Relaxed structures from a DFT study of CF2 adsorbed on TiN(111), with a full layer of O in the places of the next N, and H on one O in three

They can include metastable forms and reference structures, such as a clean host or a free molecule. Learned potentials proposed many of the starting structures, and made any amorphous part.

A slab (CF2H4N36O24Ti48), relaxed in r2SCAN+rVV10 with the first 48 atoms held:
115
Lattice="10.3475 0 0 -5.1737 8.9612 0 0 0 27" pbc="T T F"
O 1.725 0 5
O 6.898 0 5
O -0.862 1.494 5
O 4.311 1.494 5
O 1.725 2.987 5
O 6.898 2.987 5
O -0.862 4.481 5
O 4.311 4.481 5
O -3.449 5.974 5
O 1.725 5.974 5
O -0.862 7.468 5
O 4.311 7.468 5
Ti 3.449 0 5.95
Ti 8.623 0 5.95
Ti 0.862 1.494 5.95
Ti 6.036 1.494 5.95
Ti -1.725 2.987 5.95
Ti 3.449 2.987 5.95
Ti 0.862 4.481 5.95
Ti 6.036 4.481 5.95
Ti -1.725 5.974 5.95
Ti 3.449 5.974 5.95
Ti -4.311 7.468 5.95
Ti 0.862 7.468 5.95
N 0 0 7.17
N 5.174 0 7.17
N 2.587 1.494 7.17
N 7.761 1.494 7.17
N 0 2.987 7.17
N 5.174 2.987 7.17
N -2.587 4.481 7.17
N 2.587 4.481 7.17
N 0 5.974 7.17
N 5.174 5.974 7.17
N -2.587 7.468 7.17
N 2.587 7.468 7.17
Ti 1.725 0 8.389
Ti 6.898 0 8.389
Ti -0.862 1.494 8.389
Ti 4.311 1.494 8.389
Ti 1.725 2.987 8.389
Ti 6.898 2.987 8.389
Ti -0.862 4.481 8.389
Ti 4.311 4.481 8.389
Ti -3.449 5.974 8.389
Ti 1.725 5.974 8.389
Ti -0.862 7.468 8.389
Ti 4.311 7.468 8.389
N 0.863 1.49 9.617
N 6.036 1.502 9.615
N -1.722 2.99 9.619
N 3.456 2.988 9.617
N 0.86 4.474 9.615
N 6.035 4.484 9.614
N -1.724 5.977 9.613
N 3.443 5.975 9.614
N -4.31 7.471 9.616
N 0.864 7.468 9.618
N -1.72 8.96 9.611
N 3.447 8.958 9.616
Ti 5.183 0.011 10.838
Ti 10.336 0.006 10.832
Ti 2.588 1.493 10.836
Ti 0.008 2.968 10.849
Ti 5.183 3 10.844
Ti -2.589 4.483 10.842
Ti 2.582 4.476 10.847
Ti 0.004 5.964 10.827
Ti 5.163 5.986 10.843
Ti 7.769 1.49 10.853
Ti -2.586 7.475 10.852
Ti 2.59 7.471 10.861
N -0.857 1.5 12.076
N 4.306 1.489 12.076
N 1.714 2.999 12.055
N 6.88 2.983 12.07
N -0.862 4.485 12.075
N 4.32 4.466 12.069
N -3.431 5.967 12.05
N 1.732 5.987 12.068
N -0.875 7.466 12.065
N 4.312 7.475 12.081
N -3.445 8.959 12.064
N 1.725 8.951 12.06
Ti 8.591 0.052 13.216
Ti 0.931 1.502 13.197
Ti 3.376 2.978 13.249
Ti 8.547 2.989 13.247
Ti 6.058 7.392 13.224
Ti 0.785 7.463 13.243
Ti 3.455 0.007 13.335
Ti 6.077 1.427 13.256
Ti 6.07 4.544 13.259
Ti 0.895 4.561 13.258
Ti 3.491 5.903 13.252
Ti -1.729 5.976 13.337
O 5.164 0.002 14.264
O 2.583 1.482 14.277
O 7.763 1.492 14.272
O -2.584 4.478 14.265
O 2.582 4.475 14.261
O -0.01 5.969 14.266
O 5.169 5.976 14.267
O -2.596 7.476 14.261
O 0.002 2.999 14.366
O 5.172 2.984 14.387
O 2.572 7.459 14.374
O -5.145 8.954 14.485
H 0.008 2.925 15.327
H 2.626 7.483 15.336
H 5.169 2.981 15.35
C -4.965 8.87 15.831
H -3.993 8.451 16.098
F 0.085 1.145 16.403
F 4.396 8.113 16.389

A slab (CF2H4N36O24Ti48), relaxed in r2SCAN+rVV10 with the first 48 atoms held:
115
Lattice="10.3475 0 0 -5.1737 8.9612 0 0 0 27" pbc="T T F"
O 1.725 0 5
O 6.898 0 5
O -0.862 1.494 5
O 4.311 1.494 5
O 1.725 2.987 5
O 6.898 2.987 5
O -0.862 4.481 5
O 4.311 4.481 5
O -3.449 5.974 5
O 1.725 5.974 5
O -0.862 7.468 5
O 4.311 7.468 5
Ti 3.449 0 5.95
Ti 8.623 0 5.95
Ti 0.862 1.494 5.95
Ti 6.036 1.494 5.95
Ti -1.725 2.987 5.95
Ti 3.449 2.987 5.95
Ti 0.862 4.481 5.95
Ti 6.036 4.481 5.95
Ti -1.725 5.974 5.95
Ti 3.449 5.974 5.95
Ti -4.311 7.468 5.95
Ti 0.862 7.468 5.95
N 0 0 7.17
N 5.174 0 7.17
N 2.587 1.494 7.17
N 7.761 1.494 7.17
N 0 2.987 7.17
N 5.174 2.987 7.17
N -2.587 4.481 7.17
N 2.587 4.481 7.17
N 0 5.974 7.17
N 5.174 5.974 7.17
N -2.587 7.468 7.17
N 2.587 7.468 7.17
Ti 1.725 0 8.389
Ti 6.898 0 8.389
Ti -0.862 1.494 8.389
Ti 4.311 1.494 8.389
Ti 1.725 2.987 8.389
Ti 6.898 2.987 8.389
Ti -0.862 4.481 8.389
Ti 4.311 4.481 8.389
Ti -3.449 5.974 8.389
Ti 1.725 5.974 8.389
Ti -0.862 7.468 8.389
Ti 4.311 7.468 8.389
N 3.449 0.004 9.616
N 0.861 1.499 9.618
N 6.04 1.494 9.614
N -1.724 2.989 9.616
N 3.45 2.984 9.616
N 0.857 4.48 9.614
N 6.036 4.478 9.611
N -1.727 5.982 9.615
N 3.449 5.971 9.615
N -4.309 7.466 9.617
N 0.87 7.469 9.616
N 3.451 8.954 9.616
Ti 2.573 1.491 10.829
Ti 7.772 1.483 10.835
Ti -2.584 4.488 10.829
Ti 2.579 4.469 10.842
Ti -0.005 5.982 10.85
Ti 5.174 5.971 10.842
Ti 2.599 7.456 10.839
Ti 0.001 8.957 10.835
Ti 0.01 0.004 10.855
Ti 0 2.987 10.857
Ti 5.176 2.979 10.851
Ti -2.58 7.491 10.857
N 4.33 4.487 12.048
N 6.894 0.003 12.076
N -0.862 1.504 12.06
N 4.314 1.494 12.063
N 1.727 2.98 12.082
N 6.885 2.987 12.066
N -0.852 4.466 12.069
N 1.732 5.988 12.067
N 6.898 5.969 12.075
N -0.872 7.456 12.056
N 4.294 7.474 12.069
N -3.444 8.953 12.076
Ti 0.834 1.438 13.21
Ti 8.545 2.993 13.245
Ti 3.477 3.072 13.23
Ti 5.959 7.464 13.248
Ti -1.656 8.955 13.196
Ti 8.667 0.066 13.259
Ti 6.046 1.495 13.336
Ti 6.034 4.487 13.332
Ti 0.905 4.553 13.258
Ti -1.694 5.899 13.251
Ti 3.482 5.916 13.251
Ti 0.784 7.481 13.252
O 5.173 0.009 14.276
O 7.753 1.484 14.265
O 5.164 2.971 14.261
O 2.583 4.474 14.269
O 7.752 4.479 14.265
O -0.001 5.973 14.261
O 5.175 5.971 14.266
O -5.172 8.958 14.273
O -0.014 2.99 14.372
O -2.585 7.454 14.365
O 2.584 7.467 14.386
O 2.617 1.501 14.484
H 0.041 2.958 15.334
H -2.578 7.526 15.327
H 2.582 7.46 15.349
C 2.8 1.583 15.829
H 3.772 2.002 16.094
F 2.677 0.347 16.401
F 1.814 2.34 16.388

A slab (CF2H4N36O24Ti48), relaxed in rev-vdW-DF2 with the first 48 atoms held:
115
Lattice="10.362 0 0 -5.181 8.9737 0 0 0 27.0378" pbc="T T F"
O 1.727 0 5.007
O 6.908 0 5.007
O -0.863 1.496 5.007
O 4.317 1.496 5.007
O 1.727 2.991 5.007
O 6.908 2.991 5.007
O -0.863 4.487 5.007
O 4.317 4.487 5.007
O -3.454 5.982 5.007
O 1.727 5.982 5.007
O -0.863 7.479 5.007
O 4.317 7.479 5.007
Ti 3.454 0 5.958
Ti 8.635 0 5.958
Ti 0.863 1.496 5.958
Ti 6.045 1.496 5.958
Ti -1.727 2.991 5.958
Ti 3.454 2.991 5.958
Ti 0.863 4.487 5.958
Ti 6.045 4.487 5.958
Ti -1.727 5.982 5.958
Ti 3.454 5.982 5.958
Ti -4.317 7.479 5.958
Ti 0.863 7.479 5.958
N 0 0 7.18
N 5.181 0 7.18
N 2.591 1.496 7.18
N 7.772 1.496 7.18
N 0 2.991 7.18
N 5.181 2.991 7.18
N -2.591 4.487 7.18
N 2.591 4.487 7.18
N 0 5.982 7.18
N 5.181 5.982 7.18
N -2.591 7.479 7.18
N 2.591 7.479 7.18
Ti 1.727 0 8.401
Ti 6.908 0 8.401
Ti -0.863 1.496 8.401
Ti 4.317 1.496 8.401
Ti 1.727 2.991 8.401
Ti 6.908 2.991 8.401
Ti -0.863 4.487 8.401
Ti 4.317 4.487 8.401
Ti -3.454 5.982 8.401
Ti 1.727 5.982 8.401
Ti -0.863 7.479 8.401
Ti 4.317 7.479 8.401
N 0.859 1.492 9.634
N 6.046 1.501 9.624
N -1.722 2.99 9.622
N 3.457 2.99 9.622
N 0.859 4.481 9.622
N 6.043 4.489 9.63
N -1.73 5.989 9.631
N 3.455 5.985 9.632
N -4.314 7.482 9.635
N 0.868 7.478 9.623
N -1.726 8.967 9.629
N 3.46 8.97 9.633
Ti 2.588 1.488 10.843
Ti -2.583 4.478 10.835
Ti 2.586 4.479 10.847
Ti 0.006 5.983 10.843
Ti 7.78 1.496 10.855
Ti -0.007 2.989 10.874
Ti 5.179 2.992 10.858
Ti 5.182 5.994 10.86
Ti -2.599 7.481 10.884
Ti 2.592 7.481 10.865
Ti -5.173 8.963 10.884
Ti 0.015 8.972 10.852
N -0.86 1.499 12.09
N 4.321 1.511 12.068
N 1.723 3.001 12.059
N 6.895 2.991 12.072
N -0.855 4.47 12.073
N 4.324 4.475 12.071
N -3.463 6.013 12.113
N 1.731 5.995 12.071
N -0.874 7.477 12.073
N 4.34 7.482 12.127
N -3.466 8.946 12.126
N 1.719 8.964 12.062
Ti 8.577 0.065 13.22
Ti 0.937 1.516 13.223
Ti -1.673 5.899 13.249
Ti 3.479 5.911 13.245
Ti 3.496 0.082 13.252
Ti 6.076 1.432 13.265
Ti 3.378 2.994 13.263
Ti 8.554 2.986 13.263
Ti 6.088 4.545 13.262
Ti 0.905 4.563 13.266
Ti 0.784 7.478 13.268
Ti 5.987 7.466 13.473
O 2.601 1.502 14.286
O 7.747 1.511 14.291
O 2.584 4.475 14.284
O 7.771 4.482 14.282
O 5.14 5.873 14.292
O 0.006 5.98 14.286
O 0 8.973 14.284
O 0 3.021 14.398
O 5.174 2.98 14.397
O -2.475 7.45 14.39
O 2.572 7.471 14.389
O -0.106 0.201 14.49
H 0.016 2.991 15.371
H 5.169 2.985 15.371
H -2.432 7.51 15.362
H 2.66 7.486 15.36
C 5.555 8.265 15.416
F 4.53 7.871 16.253
F -3.901 8.878 16.256

A slab (CF2H4N36O24Ti48), relaxed in vdW-DF2 with the first 48 atoms held:
115
Lattice="10.6041 0 0 -5.3021 9.1834 0 0 0 27.6696" pbc="T T F"
O 1.768 0 5.124
O 7.069 0 5.124
O -0.883 1.531 5.124
O 4.418 1.531 5.124
O 1.768 3.061 5.124
O 7.069 3.061 5.124
O -0.883 4.592 5.124
O 4.418 4.592 5.124
O -3.535 6.122 5.124
O 1.768 6.122 5.124
O -0.883 7.653 5.124
O 4.418 7.653 5.124
Ti 3.534 0 6.098
Ti 8.837 0 6.098
Ti 0.883 1.531 6.098
Ti 6.186 1.531 6.098
Ti -1.768 3.061 6.098
Ti 3.534 3.061 6.098
Ti 0.883 4.592 6.098
Ti 6.186 4.592 6.098
Ti -1.768 6.122 6.098
Ti 3.534 6.122 6.098
Ti -4.418 7.653 6.098
Ti 0.883 7.653 6.098
N 0 0 7.348
N 5.302 0 7.348
N 2.651 1.531 7.348
N 7.953 1.531 7.348
N 0 3.061 7.348
N 5.302 3.061 7.348
N -2.651 4.592 7.348
N 2.651 4.592 7.348
N 0 6.122 7.348
N 5.302 6.122 7.348
N -2.651 7.653 7.348
N 2.651 7.653 7.348
Ti 1.768 0 8.597
Ti 7.069 0 8.597
Ti -0.883 1.531 8.597
Ti 4.418 1.531 8.597
Ti 1.768 3.061 8.597
Ti 7.069 3.061 8.597
Ti -0.883 4.592 8.597
Ti 4.418 4.592 8.597
Ti -3.535 6.122 8.597
Ti 1.768 6.122 8.597
Ti -0.883 7.653 8.597
Ti 4.418 7.653 8.597
N 6.187 1.537 9.847
N -1.761 3.06 9.844
N 3.54 3.06 9.844
N 0.879 4.585 9.845
N 0.888 7.653 9.845
N 0.879 1.527 9.858
N 6.184 4.593 9.854
N -1.771 6.129 9.855
N 3.535 6.125 9.856
N -4.413 7.657 9.86
N -1.767 9.176 9.854
N 3.541 9.177 9.857
Ti 2.651 1.525 11.084
Ti 7.962 1.531 11.1
Ti -0.009 3.059 11.132
Ti 5.299 3.064 11.114
Ti -2.642 4.58 11.077
Ti 2.644 4.579 11.094
Ti 0.007 6.123 11.087
Ti 5.305 6.137 11.11
Ti -2.663 7.655 11.147
Ti 2.649 7.655 11.12
Ti -5.292 9.167 11.137
Ti 0.021 9.181 11.1
N 1.764 3.071 12.342
N 1.758 9.174 12.345
N -0.882 1.533 12.371
N 4.419 1.545 12.35
N 7.058 3.061 12.353
N -0.876 4.576 12.355
N 4.423 4.58 12.351
N -3.543 6.149 12.395
N 1.77 6.135 12.353
N -0.892 7.652 12.354
N 4.443 7.659 12.413
N -3.55 9.158 12.411
Ti 8.772 0.072 13.524
Ti 0.966 1.552 13.527
Ti 3.577 0.094 13.562
Ti 6.22 1.458 13.581
Ti 3.447 3.067 13.581
Ti 8.743 3.054 13.579
Ti 0.931 4.682 13.582
Ti 6.238 4.66 13.572
Ti -1.71 6.028 13.557
Ti 3.567 6.045 13.55
Ti 0.788 7.654 13.585
Ti 6.117 7.636 13.806
O 5.301 0 14.592
O 2.666 1.539 14.593
O 7.926 1.55 14.599
O 2.644 4.58 14.591
O 7.953 4.586 14.59
O 5.263 6.009 14.6
O 0.004 6.12 14.594
O -0.001 3.094 14.712
O 5.295 3.051 14.712
O -2.537 7.624 14.709
O 2.63 7.644 14.703
O -0.108 0.208 14.803
H 0.015 3.055 15.682
H 5.293 3.058 15.683
H -2.487 7.675 15.678
H 2.717 7.664 15.671
C 5.665 8.487 15.76
F 4.606 8.116 16.61
F -4.029 9.13 16.613

A slab (H4N36O24Ti48), relaxed in rev-vdW-DF2 with the first 48 atoms held:
112
Lattice="10.362 0 0 -5.181 8.9737 0 0 0 27.0378" pbc="T T F"
O 1.727 0 5.007
O 6.908 0 5.007
O -0.863 1.496 5.007
O 4.317 1.496 5.007
O 1.727 2.991 5.007
O 6.908 2.991 5.007
O -0.863 4.487 5.007
O 4.317 4.487 5.007
O -3.454 5.982 5.007
O 1.727 5.982 5.007
O -0.863 7.479 5.007
O 4.317 7.479 5.007
Ti 3.454 0 5.958
Ti 8.635 0 5.958
Ti 0.863 1.496 5.958
Ti 6.045 1.496 5.958
Ti -1.727 2.991 5.958
Ti 3.454 2.991 5.958
Ti 0.863 4.487 5.958
Ti 6.045 4.487 5.958
Ti -1.727 5.982 5.958
Ti 3.454 5.982 5.958
Ti -4.317 7.479 5.958
Ti 0.863 7.479 5.958
N 0 0 7.18
N 5.181 0 7.18
N 2.591 1.496 7.18
N 7.772 1.496 7.18
N 0 2.991 7.18
N 5.181 2.991 7.18
N -2.591 4.487 7.18
N 2.591 4.487 7.18
N 0 5.982 7.18
N 5.181 5.982 7.18
N -2.591 7.479 7.18
N 2.591 7.479 7.18
Ti 1.727 0 8.401
Ti 6.908 0 8.401
Ti -0.863 1.496 8.401
Ti 4.317 1.496 8.401
Ti 1.727 2.991 8.401
Ti 6.908 2.991 8.401
Ti -0.863 4.487 8.401
Ti 4.317 4.487 8.401
Ti -3.454 5.982 8.401
Ti 1.727 5.982 8.401
Ti -0.863 7.479 8.401
Ti 4.317 7.479 8.401
N 0.862 1.5 9.629
N 6.043 1.5 9.629
N -1.723 2.992 9.629
N 3.458 2.992 9.629
N 0.862 4.484 9.627
N 6.042 4.484 9.627
N -1.729 5.987 9.629
N 3.452 5.987 9.629
N -4.313 7.479 9.629
N 0.868 7.479 9.629
N -1.729 8.97 9.627
N 3.452 8.971 9.627
Ti 0 0 10.853
Ti 5.181 0 10.853
Ti 2.59 1.496 10.853
Ti 7.771 1.496 10.853
Ti 0.001 2.994 10.872
Ti 5.182 2.994 10.872
Ti -2.59 4.487 10.853
Ti 2.591 4.487 10.853
Ti -0.001 5.983 10.853
Ti 5.18 5.983 10.853
Ti -2.589 7.481 10.872
Ti 2.592 7.481 10.872
N -0.858 1.505 12.084
N 4.322 1.505 12.084
N 1.715 2.992 12.085
N 6.896 2.992 12.085
N -0.857 4.477 12.085
N 4.324 4.477 12.085
N -3.449 5.992 12.084
N 1.732 5.992 12.084
N -0.876 7.479 12.085
N 4.305 7.479 12.085
N -3.447 8.964 12.085
N 1.733 8.963 12.085
Ti 3.495 0.071 13.274
Ti 8.676 0.071 13.274
Ti 0.904 1.427 13.269
Ti 6.085 1.427 13.268
Ti 3.374 2.993 13.269
Ti 8.555 2.992 13.269
Ti 0.904 4.558 13.274
Ti 6.085 4.558 13.274
Ti -1.686 5.914 13.269
Ti 3.495 5.914 13.268
Ti 0.783 7.479 13.268
Ti 5.964 7.479 13.268
O 2.589 1.494 14.298
O 7.77 1.494 14.298
O 2.589 4.485 14.298
O 7.77 4.485 14.298
O -0.001 5.981 14.298
O 5.179 5.981 14.298
O -0.002 8.972 14.298
O 5.179 8.972 14.298
O -0.001 2.99 14.409
O 5.18 2.99 14.409
O -2.592 7.476 14.409
O 2.589 7.476 14.409
H -0.003 2.986 15.382
H 5.179 2.986 15.382
H -2.594 7.472 15.382
H 2.588 7.472 15.382

A slab (H4N36O24Ti48), relaxed in vdW-DF2 with the first 48 atoms held:
112
Lattice="10.6041 0 0 -5.3021 9.1834 0 0 0 27.6696" pbc="T T F"
O 1.768 0 5.124
O 7.069 0 5.124
O -0.883 1.531 5.124
O 4.418 1.531 5.124
O 1.768 3.061 5.124
O 7.069 3.061 5.124
O -0.883 4.592 5.124
O 4.418 4.592 5.124
O -3.535 6.122 5.124
O 1.768 6.122 5.124
O -0.883 7.653 5.124
O 4.418 7.653 5.124
Ti 3.534 0 6.098
Ti 8.837 0 6.098
Ti 0.883 1.531 6.098
Ti 6.186 1.531 6.098
Ti -1.768 3.061 6.098
Ti 3.534 3.061 6.098
Ti 0.883 4.592 6.098
Ti 6.186 4.592 6.098
Ti -1.768 6.122 6.098
Ti 3.534 6.122 6.098
Ti -4.418 7.653 6.098
Ti 0.883 7.653 6.098
N 0 0 7.348
N 5.302 0 7.348
N 2.651 1.531 7.348
N 7.953 1.531 7.348
N 0 3.061 7.348
N 5.302 3.061 7.348
N -2.651 4.592 7.348
N 2.651 4.592 7.348
N 0 6.122 7.348
N 5.302 6.122 7.348
N -2.651 7.653 7.348
N 2.651 7.653 7.348
Ti 1.768 0 8.597
Ti 7.069 0 8.597
Ti -0.883 1.531 8.597
Ti 4.418 1.531 8.597
Ti 1.768 3.061 8.597
Ti 7.069 3.061 8.597
Ti -0.883 4.592 8.597
Ti 4.418 4.592 8.597
Ti -3.535 6.122 8.597
Ti 1.768 6.122 8.597
Ti -0.883 7.653 8.597
Ti 4.418 7.653 8.597
N 0.882 1.535 9.852
N 6.184 1.535 9.852
N -1.763 3.062 9.852
N 3.54 3.062 9.853
N 0.881 4.588 9.851
N 6.183 4.588 9.851
N -1.769 6.127 9.852
N 3.533 6.127 9.852
N -4.413 7.654 9.852
N 0.889 7.654 9.852
N -1.77 9.179 9.851
N 3.532 9.18 9.851
Ti 0 -0.001 11.097
Ti 5.302 -0.001 11.098
Ti 2.65 1.53 11.098
Ti 7.952 1.53 11.098
Ti 0.001 3.064 11.132
Ti 5.303 3.064 11.132
Ti -2.651 4.591 11.098
Ti 2.651 4.591 11.098
Ti -0.001 6.122 11.098
Ti 5.301 6.122 11.097
Ti -2.65 7.656 11.132
Ti 2.653 7.656 11.132
N -0.88 1.538 12.365
N 4.422 1.538 12.365
N 1.756 3.061 12.367
N 7.058 3.061 12.366
N -0.879 4.582 12.366
N 4.424 4.582 12.366
N -3.531 6.129 12.365
N 1.771 6.129 12.365
N -0.895 7.653 12.367
N 4.407 7.653 12.366
N -3.53 9.174 12.366
N 1.772 9.174 12.366
Ti 3.582 0.083 13.587
Ti 8.884 0.083 13.586
Ti 0.931 1.45 13.58
Ti 6.233 1.45 13.58
Ti 3.441 3.063 13.58
Ti 8.743 3.062 13.58
Ti 0.931 4.675 13.587
Ti 6.233 4.675 13.587
Ti -1.72 6.042 13.58
Ti 3.582 6.042 13.58
Ti 0.79 7.654 13.58
Ti 6.092 7.654 13.58
O 2.65 1.528 14.608
O 7.952 1.528 14.608
O 2.649 4.59 14.608
O 7.951 4.59 14.608
O -0.001 6.12 14.608
O 5.301 6.12 14.607
O -0.002 9.182 14.608
O 5.3 9.182 14.608
O -0.002 3.059 14.722
O 5.301 3.059 14.722
O -2.653 7.65 14.722
O 2.65 7.65 14.722
H -0.004 3.054 15.692
H 5.299 3.054 15.692
H -2.656 7.645 15.692
H 2.648 7.645 15.692

A slab (CF2H4N36O24Ti48), relaxed in rev-vdW-DF2 with the first 48 atoms held:
115
Lattice="10.362 0 0 -5.181 8.9737 0 0 0 27.0378" pbc="T T F"
O 1.727 0 5.007
O 6.908 0 5.007
O -0.863 1.496 5.007
O 4.317 1.496 5.007
O 1.727 2.991 5.007
O 6.908 2.991 5.007
O -0.863 4.487 5.007
O 4.317 4.487 5.007
O -3.454 5.982 5.007
O 1.727 5.982 5.007
O -0.863 7.479 5.007
O 4.317 7.479 5.007
Ti 3.454 0 5.958
Ti 8.635 0 5.958
Ti 0.863 1.496 5.958
Ti 6.045 1.496 5.958
Ti -1.727 2.991 5.958
Ti 3.454 2.991 5.958
Ti 0.863 4.487 5.958
Ti 6.045 4.487 5.958
Ti -1.727 5.982 5.958
Ti 3.454 5.982 5.958
Ti -4.317 7.479 5.958
Ti 0.863 7.479 5.958
N 0 0 7.18
N 5.181 0 7.18
N 2.591 1.496 7.18
N 7.772 1.496 7.18
N 0 2.991 7.18
N 5.181 2.991 7.18
N -2.591 4.487 7.18
N 2.591 4.487 7.18
N 0 5.982 7.18
N 5.181 5.982 7.18
N -2.591 7.479 7.18
N 2.591 7.479 7.18
Ti 1.727 0 8.401
Ti 6.908 0 8.401
Ti -0.863 1.496 8.401
Ti 4.317 1.496 8.401
Ti 1.727 2.991 8.401
Ti 6.908 2.991 8.401
Ti -0.863 4.487 8.401
Ti 4.317 4.487 8.401
Ti -3.454 5.982 8.401
Ti 1.727 5.982 8.401
Ti -0.863 7.479 8.401
Ti 4.317 7.479 8.401
N 3.453 0.004 9.629
N 0.862 1.501 9.631
N 6.048 1.497 9.627
N -1.726 2.993 9.63
N 3.454 2.989 9.63
N 0.858 4.487 9.627
N 6.044 4.484 9.625
N -1.73 5.99 9.629
N 3.453 5.98 9.629
N -4.315 7.477 9.63
N 0.87 7.48 9.629
N 3.456 8.967 9.629
Ti 2.577 1.494 10.847
Ti -2.588 4.494 10.845
Ti 0.001 8.971 10.85
Ti 0.01 0.002 10.868
Ti 7.781 1.486 10.851
Ti 0.001 2.992 10.872
Ti 5.183 2.983 10.866
Ti 2.581 4.477 10.856
Ti -0.005 5.99 10.863
Ti 5.18 5.981 10.855
Ti -2.587 7.499 10.872
Ti 2.6 7.469 10.855
N 6.903 0.003 12.09
N -0.862 1.506 12.076
N 4.32 1.497 12.078
N 1.729 2.985 12.098
N 6.894 2.992 12.08
N -0.855 4.473 12.083
N 4.334 4.491 12.063
N 1.734 5.996 12.081
N 6.906 5.977 12.09
N -0.874 7.468 12.071
N 4.3 7.484 12.083
N -3.45 8.966 12.091
Ti 0.834 1.44 13.231
Ti 3.48 3.073 13.249
Ti -1.659 8.97 13.216
Ti 8.676 0.065 13.276
Ti 6.052 1.496 13.346
Ti 8.556 2.996 13.265
Ti 6.043 4.493 13.347
Ti 0.905 4.558 13.272
Ti -1.697 5.908 13.268
Ti 3.486 5.925 13.268
Ti 0.786 7.49 13.27
Ti 5.967 7.475 13.265
O 5.177 0.006 14.301
O 7.764 1.488 14.291
O 5.168 2.977 14.287
O 2.588 4.484 14.292
O 7.763 4.485 14.292
O -0.002 5.981 14.287
O 5.179 5.981 14.291
O 5.18 8.97 14.299
O -0.014 2.994 14.397
O -2.589 7.465 14.389
O 2.587 7.478 14.412
O 2.618 1.5 14.522
H 0.044 2.966 15.37
H -2.583 7.545 15.36
H 2.586 7.471 15.385
C 2.808 1.579 15.872
H 3.805 1.962 16.136
F 1.848 2.381 16.443
F 2.64 0.339 16.459

A slab (CF2H4N36O24Ti48), relaxed in vdW-DF2 with the first 48 atoms held:
115
Lattice="10.6041 0 0 -5.3021 9.1834 0 0 0 27.6696" pbc="T T F"
O 1.768 0 5.124
O 7.069 0 5.124
O -0.883 1.531 5.124
O 4.418 1.531 5.124
O 1.768 3.061 5.124
O 7.069 3.061 5.124
O -0.883 4.592 5.124
O 4.418 4.592 5.124
O -3.535 6.122 5.124
O 1.768 6.122 5.124
O -0.883 7.653 5.124
O 4.418 7.653 5.124
Ti 3.534 0 6.098
Ti 8.837 0 6.098
Ti 0.883 1.531 6.098
Ti 6.186 1.531 6.098
Ti -1.768 3.061 6.098
Ti 3.534 3.061 6.098
Ti 0.883 4.592 6.098
Ti 6.186 4.592 6.098
Ti -1.768 6.122 6.098
Ti 3.534 6.122 6.098
Ti -4.418 7.653 6.098
Ti 0.883 7.653 6.098
N 0 0 7.348
N 5.302 0 7.348
N 2.651 1.531 7.348
N 7.953 1.531 7.348
N 0 3.061 7.348
N 5.302 3.061 7.348
N -2.651 4.592 7.348
N 2.651 4.592 7.348
N 0 6.122 7.348
N 5.302 6.122 7.348
N -2.651 7.653 7.348
N 2.651 7.653 7.348
Ti 1.768 0 8.597
Ti 7.069 0 8.597
Ti -0.883 1.531 8.597
Ti 4.418 1.531 8.597
Ti 1.768 3.061 8.597
Ti 7.069 3.061 8.597
Ti -0.883 4.592 8.597
Ti 4.418 4.592 8.597
Ti -3.535 6.122 8.597
Ti 1.768 6.122 8.597
Ti -0.883 7.653 8.597
Ti 4.418 7.653 8.597
N 6.186 4.588 9.848
N 3.535 0.005 9.853
N 0.882 1.537 9.854
N 6.191 1.533 9.85
N -1.768 3.063 9.854
N 3.537 3.058 9.853
N 0.877 4.592 9.851
N -1.771 6.131 9.852
N 3.535 6.119 9.851
N -4.415 7.65 9.854
N 0.892 7.655 9.852
N 3.536 9.175 9.853
Ti 0.012 0.001 11.116
Ti 5.308 0 11.096
Ti 2.634 1.53 11.088
Ti 7.966 1.515 11.099
Ti 5.308 3.05 11.126
Ti -0.002 3.064 11.129
Ti -2.648 4.604 11.089
Ti 2.639 4.576 11.102
Ti -0.007 6.134 11.114
Ti 5.303 6.115 11.107
Ti 2.666 7.636 11.107
Ti -2.644 7.683 11.125
N 4.435 4.598 12.343
N 7.064 0.003 12.37
N -0.882 1.54 12.357
N 4.417 1.529 12.36
N 1.772 3.052 12.38
N 7.058 3.061 12.361
N -0.874 4.578 12.366
N 1.775 6.135 12.363
N 7.069 6.117 12.37
N -0.895 7.644 12.352
N 4.402 7.66 12.365
N -3.529 9.179 12.374
Ti 0.851 1.471 13.533
Ti -1.69 9.179 13.516
Ti 8.884 0.075 13.59
Ti 8.746 3.07 13.572
Ti 3.563 3.156 13.559
Ti 0.932 4.676 13.589
Ti -1.735 6.035 13.582
Ti 3.571 6.059 13.58
Ti 6.099 7.649 13.578
Ti 0.797 7.671 13.582
Ti 6.195 1.533 13.684
Ti 6.183 4.601 13.676
O 5.305 0.013 14.612
O 7.942 1.52 14.601
O 5.294 3.044 14.597
O 2.646 4.589 14.602
O 7.941 4.592 14.603
O -0.001 6.124 14.592
O 5.305 6.119 14.602
O 5.302 9.178 14.605
O -0.017 3.066 14.71
O -2.648 7.639 14.702
O 2.649 7.653 14.728
O 2.68 1.538 14.851
H 0.043 3.031 15.679
H 2.647 7.647 15.699
H -2.644 7.717 15.671
C 2.846 1.607 16.207
H 3.82 1.988 16.507
F 2.669 0.342 16.797
F 1.856 2.414 16.783
